Relaxed point defects in Sc6SiS4 (Cmcm)

Each is one defect in a periodic cell, named by the atoms that it adds and removes. Nearby atoms may have rearranged, and its site needn't be the most stable one. Unless it was free, the lattice is the bulk crystal's, which may come from another functional.

One Sc vacancy (S40Sc59Si10), relaxed in r2SCAN:
109
Lattice="-9.2583 -6.0235 0 18.5165 0 0 0 0 18.3919" pbc="T T T"
Sc 3.668 0 0
Sc 7.413 0 0
Sc 11.104 0 0
Sc 14.848 0 0
S -1.862 -1.676 0.767
S 1.862 -1.676 0.767
S 5.552 -1.666 0.754
S 9.258 -1.669 0.768
S 12.965 -1.666 0.754
Sc -3.72 -3.294 1.62
Sc 0 -3.27 1.571
Sc 3.72 -3.294 1.62
Sc 7.417 -3.308 1.591
Sc 11.099 -3.308 1.591
S 9.258 -4.962 2.244
S -5.562 -4.957 2.304
S 5.562 -4.957 2.304
S -1.845 -4.945 2.304
S 1.845 -4.945 2.304
Sc 1.834 -0.573 3.023
Sc 5.559 -0.588 3.049
Sc 12.957 -0.588 3.049
Sc 16.682 -0.573 3.023
Sc 9.258 -0.6 3.058
Sc -5.553 -3.977 4.597
Sc -1.849 -3.97 4.598
Sc 1.849 -3.97 4.598
Sc 5.553 -3.977 4.597
Sc 9.258 -3.998 4.573
Si 0 -2.009 4.603
Si 3.704 -2.015 4.587
Si 7.41 -2.028 4.624
Si 11.107 -2.028 4.624
Si 14.813 -2.015 4.587
Sc 1.853 -0.59 6.147
Sc 5.558 -0.589 6.149
Sc 12.959 -0.589 6.149
Sc 16.663 -0.59 6.147
Sc 9.258 -0.585 6.154
S -5.554 -4.952 6.892
S 5.554 -4.952 6.892
S 9.258 -4.953 6.888
S -1.853 -4.948 6.893
S 1.853 -4.948 6.893
Sc -3.704 -3.284 7.576
Sc 0 -3.278 7.566
Sc 3.704 -3.284 7.576
Sc 7.406 -3.278 7.556
Sc 11.11 -3.278 7.556
S -1.852 -1.672 8.444
S 1.852 -1.672 8.444
S 5.555 -1.673 8.439
S 9.258 -1.675 8.441
S 12.961 -1.673 8.439
Sc 0 0 9.196
Sc 3.703 0 9.196
Sc 7.407 0 9.196
Sc 11.11 0 9.196
Sc 14.814 0 9.196
S 7.406 -4.351 9.948
S 11.11 -4.351 9.948
S -3.703 -4.351 9.953
S 3.703 -4.351 9.953
S 0 -4.349 9.95
Sc -1.852 -2.745 10.836
Sc 1.852 -2.745 10.836
Sc 5.554 -2.74 10.816
Sc 9.258 -2.746 10.826
Sc 12.962 -2.74 10.816
S 0 -1.07 11.504
S 3.704 -1.071 11.5
S 7.405 -1.076 11.499
S 11.111 -1.076 11.499
S 14.812 -1.071 11.5
Sc -7.405 -5.434 12.244
Sc -3.701 -5.434 12.242
Sc 0 -5.438 12.238
Sc 3.701 -5.434 12.242
Sc 7.405 -5.434 12.244
Si -5.555 -4.009 13.805
Si -1.848 -3.995 13.768
Si 1.848 -3.995 13.768
Si 5.555 -4.009 13.805
Si 9.258 -4.014 13.789
Sc 7.41 -2.054 13.793
Sc 11.107 -2.054 13.793
Sc 0 -2.026 13.818
Sc 3.705 -2.046 13.795
Sc 14.811 -2.046 13.795
Sc -3.699 -5.436 15.343
Sc 0 -5.423 15.334
Sc 3.699 -5.436 15.343
Sc -7.424 -5.451 15.368
Sc 7.424 -5.451 15.368
S 0 -1.062 16.148
S 3.696 -1.066 16.088
S 7.414 -1.079 16.088
S 11.103 -1.079 16.088
S 14.821 -1.066 16.088
Sc 9.258 -2.754 16.821
Sc -1.841 -2.716 16.801
Sc 1.841 -2.716 16.801
Sc 5.539 -2.73 16.772
Sc 12.978 -2.73 16.772
S -3.706 -4.357 17.638
S 0 -4.355 17.623
S 3.706 -4.357 17.638
S 7.396 -4.348 17.625
S 11.12 -4.348 17.625

One S vacancy (S39Sc60Si10), relaxed in r2SCAN:
109
Lattice="-9.2583 -6.0235 0 18.5165 0 0 0 0 18.3919" pbc="T T T"
Sc -5.559 -6.019 -0.002
Sc -1.874 -6.01 0.011
Sc 1.874 -6.01 0.011
Sc 5.559 -6.019 -0.002
S -1.843 -1.679 0.745
S 1.843 -1.679 0.745
S 5.548 -1.681 0.74
S 12.969 -1.681 0.74
Sc 0 -3.303 1.635
Sc -3.703 -3.276 1.653
Sc 3.703 -3.276 1.653
Sc 7.409 -3.231 1.72
Sc 11.108 -3.231 1.72
S -1.841 -4.962 2.303
S 1.841 -4.962 2.303
S -5.571 -4.945 2.295
S 5.571 -4.945 2.295
S 9.258 -4.942 2.287
Sc 9.258 -0.665 2.985
Sc 1.841 -0.586 3.038
Sc 5.567 -0.587 3.032
Sc 12.95 -0.587 3.032
Sc 16.676 -0.586 3.038
Sc -5.54 -3.984 4.6
Sc -1.855 -3.978 4.587
Sc 1.855 -3.978 4.587
Sc 5.54 -3.984 4.6
Sc 9.258 -3.958 4.582
Si 0 -2.023 4.586
Si 3.703 -2.013 4.58
Si 7.395 -2.033 4.582
Si 11.122 -2.033 4.582
Si 14.813 -2.013 4.58
Sc 1.85 -0.595 6.143
Sc 5.557 -0.597 6.144
Sc 9.258 -0.597 6.119
Sc 12.96 -0.597 6.144
Sc 16.667 -0.595 6.143
S -5.553 -4.958 6.893
S -1.851 -4.959 6.882
S 1.851 -4.959 6.882
S 5.553 -4.958 6.893
S 9.258 -4.952 6.882
Sc -3.699 -3.284 7.561
Sc 0 -3.285 7.556
Sc 3.699 -3.284 7.561
Sc 7.404 -3.28 7.551
Sc 11.113 -3.28 7.551
S -1.85 -1.671 8.437
S 1.85 -1.671 8.437
S 5.553 -1.674 8.445
S 9.258 -1.668 8.421
S 12.963 -1.674 8.445
Sc -5.557 -6.02 9.198
Sc -1.848 -6.022 9.191
Sc 1.848 -6.022 9.191
Sc 5.557 -6.02 9.198
Sc 9.258 -6.019 9.194
S -3.702 -4.346 9.948
S 0 -4.343 9.945
S 3.702 -4.346 9.948
S 7.408 -4.343 9.95
S 11.109 -4.343 9.95
Sc -1.852 -2.727 10.815
Sc 1.852 -2.727 10.815
Sc 5.552 -2.736 10.841
Sc 9.258 -2.718 10.796
Sc 12.964 -2.736 10.841
S 0 -1.059 11.499
S 3.703 -1.06 11.503
S 7.41 -1.062 11.502
S 11.107 -1.062 11.502
S 14.814 -1.06 11.503
Sc -3.701 -5.424 12.246
Sc 0 -5.415 12.245
Sc 3.701 -5.424 12.246
Sc -7.409 -5.425 12.251
Sc 7.409 -5.425 12.251
Si -5.555 -4.004 13.802
Si -1.849 -4.002 13.829
Si 1.849 -4.002 13.829
Si 5.555 -4.004 13.802
Sc 0 -2.045 13.791
Sc 3.706 -2.047 13.797
Sc 7.404 -2.044 13.801
Sc 11.113 -2.044 13.801
Sc 14.811 -2.047 13.797
Si 9.258 -3.999 13.867
Sc -3.696 -5.447 15.347
Sc 3.696 -5.447 15.347
Sc 0 -5.462 15.358
Sc -7.413 -5.427 15.363
Sc 7.413 -5.427 15.363
S 0 -1.078 16.088
S 3.698 -1.081 16.096
S 7.412 -1.081 16.119
S 11.104 -1.081 16.119
S 14.818 -1.081 16.096
Sc 9.258 -2.83 16.544
Sc -1.837 -2.773 16.745
Sc 1.837 -2.773 16.745
Sc 5.569 -2.769 16.725
Sc 12.947 -2.769 16.725
S -3.699 -4.358 17.645
S 0 -4.375 17.645
S 3.699 -4.358 17.645
S 7.426 -4.316 17.676
S 11.091 -4.316 17.676
Sc 9.258 -6.007 18.382
